Relaxed structures: SrTiO3/SrGeO3 on LaAl0.5Ga0.5O3(001)

Each layer is strained to the substrate's lattice, and an alloy is one ordered cell. In a superlattice, the layers' middles were held while the interfaces relaxed.

Bulk SrTiO3, strained in its (001) plane, started from a⁻a⁻c⁺ tilts (SrTiO3), relaxed in r2SCAN:
{"group": "Pnma", "cell": {"a": 5.436, "b": 7.909, "c": 5.436}, "sites": [["O", "4c", 0, 0.75, 0.0002], ["O", "8d", 0.2307, 0.5001, 0.7307], ["Sr", "4c", 0, 0.25, 0.5], ["Ti", "4a", 0, 0, 0]]}

Bulk SrTiO3, strained in its (001) plane, started from a⁻a⁻c⁻ tilts (SrTiO3), relaxed in r2SCAN:
{"group": "C2/c", "cell": {"a": 9.602, "b": 5.436, "c": 5.436, "beta": 124.47}, "sites": [["O", "4e", 0, 0.2506, 0.25], ["O", "8f", 0.2497, 0.0277, 0.222], ["Sr", "4e", 0, 0.25, 0.75], ["Ti", "4d", 0.25, 0.25, 0.5]]}

Bulk SrGeO3, strained in its (001) plane, started from a⁻a⁻c⁻ tilts (SrGeO3), relaxed in r2SCAN:
{"group": "C2/c", "cell": {"a": 9.299, "b": 5.436, "c": 5.436, "beta": 125.77}, "sites": [["Ge", "4d", 0.25, 0.25, 0.5], ["O", "4e", 0, 0.2348, 0.25], ["O", "8f", 0.2425, 0.4998, 0.2423], ["Sr", "4e", 0, 0.2496, 0.75]]}

A superlattice of the two layers (11 Ge, 72 O, 24 Sr and 13 Ti atoms), relaxed in r2SCAN:
120
Lattice="5.436 0 0 0 5.436 0 0 -0.0021 46.4772" pbc="T T T"
O 0.039 -0.001 1.875
Sr 2.718 0.002 1.89
Sr 0.001 2.719 1.89
O 2.686 2.718 1.912
O 4.083 1.361 3.732
O 4.076 4.082 3.732
Ge 5.434 0 3.765
O 1.361 1.354 3.801
Ge 2.72 2.718 3.777
O 1.354 4.076 3.801
Sr 2.719 0 5.659
O 5.372 0 5.66
O 2.782 2.718 5.658
Sr 5.435 2.718 5.659
Ge 0 0 7.546
O 1.358 1.36 7.493
Ge 2.718 2.718 7.546
O 1.36 4.078 7.493
O 4.076 1.358 7.598
O 4.078 4.076 7.598
O 0.077 0 9.432
Sr 2.716 0 9.432
Sr 0.002 2.718 9.432
O 2.641 2.718 9.432
Ge 0 0 11.318
O 4.076 1.358 11.266
Ge 2.718 2.718 11.318
O 4.078 4.076 11.266
O 1.358 1.36 11.371
O 1.36 4.078 11.371
Sr 2.72 0 13.205
O 5.359 0 13.205
O 2.795 2.718 13.205
Sr 5.434 2.718 13.205
O 1.355 1.363 15.048
O 1.363 4.081 15.048
Ge 5.434 0 15.093
O 4.073 1.355 15.139
Ge 2.72 2.718 15.093
O 4.081 4.073 15.139
O 0.055 0 16.981
Sr 2.716 0.001 16.981
Sr 0.002 2.719 16.981
O 2.663 2.718 16.981
O 4.097 1.379 18.846
O 4.057 4.097 18.846
Ge 0.001 0.001 18.87
O 1.379 1.339 18.904
Ge 2.716 2.719 18.87
O 1.339 4.057 18.904
Sr 2.718 0.001 20.747
O 5.408 0 20.744
O 2.746 2.718 20.744
Sr 5.435 2.719 20.747
Ti 5.435 0 22.733
O 1.231 1.487 22.726
Ti 2.719 2.718 22.733
O 1.488 4.205 22.726
O 3.948 1.229 22.751
O 4.206 3.947 22.751
O 0.012 0 24.704
Sr 0 2.716 24.7
O 2.706 2.718 24.704
Sr 2.718 5.434 24.7
Ti 0.001 -0.002 26.685
O 1.51 1.207 26.691
O 4.227 1.508 26.679
Ti 2.717 2.716 26.685
O 1.208 3.925 26.691
O 3.927 4.226 26.679
Sr 2.718 -0.002 28.664
O 5.431 -0.001 28.665
Sr 0 2.716 28.664
O 2.723 2.717 28.665
Ti 0 -0.001 30.645
O 3.926 1.207 30.648
O 1.208 1.509 30.643
Ti 2.718 2.717 30.645
O 4.228 3.925 30.648
O 1.51 4.227 30.643
O 0.003 -0.001 32.624
Sr 2.718 -0.001 32.624
Sr 0 2.717 32.624
O 2.715 2.717 32.624
Ti 0 -0.001 34.603
O 1.51 1.207 34.606
O 4.228 1.509 34.601
Ti 2.718 2.717 34.603
O 1.208 3.925 34.606
O 3.926 4.227 34.601
Sr 2.718 -0.001 36.582
O 5.433 -0.001 36.582
Sr 0 2.717 36.582
O 2.721 2.717 36.582
Ti 0 -0.001 38.564
O 3.927 1.207 38.565
O 1.208 1.509 38.558
Ti 2.718 2.717 38.559
O 4.227 3.926 38.565
O 1.51 4.227 38.558
O 0.008 -0.001 40.546
Sr 2.718 -0.001 40.543
Sr 0 2.717 40.543
O 2.711 2.716 40.536
Ti 0 -0.001 42.527
O 1.5 1.217 42.523
O 4.218 1.499 42.507
Ti 2.719 2.717 42.506
O 1.219 3.935 42.522
O 3.936 4.217 42.507
Sr 2.718 -0.001 44.503
O 5.42 -0.002 44.51
Sr 0 2.717 44.503
O 2.734 2.716 44.483
Ge 0.001 -0.002 46.42
O 4.082 1.313 46.439
O 1.317 1.353 46.406
Ti 2.716 2.717 46.427
O 1.357 4.117 46.406
O 4.122 4.078 46.439
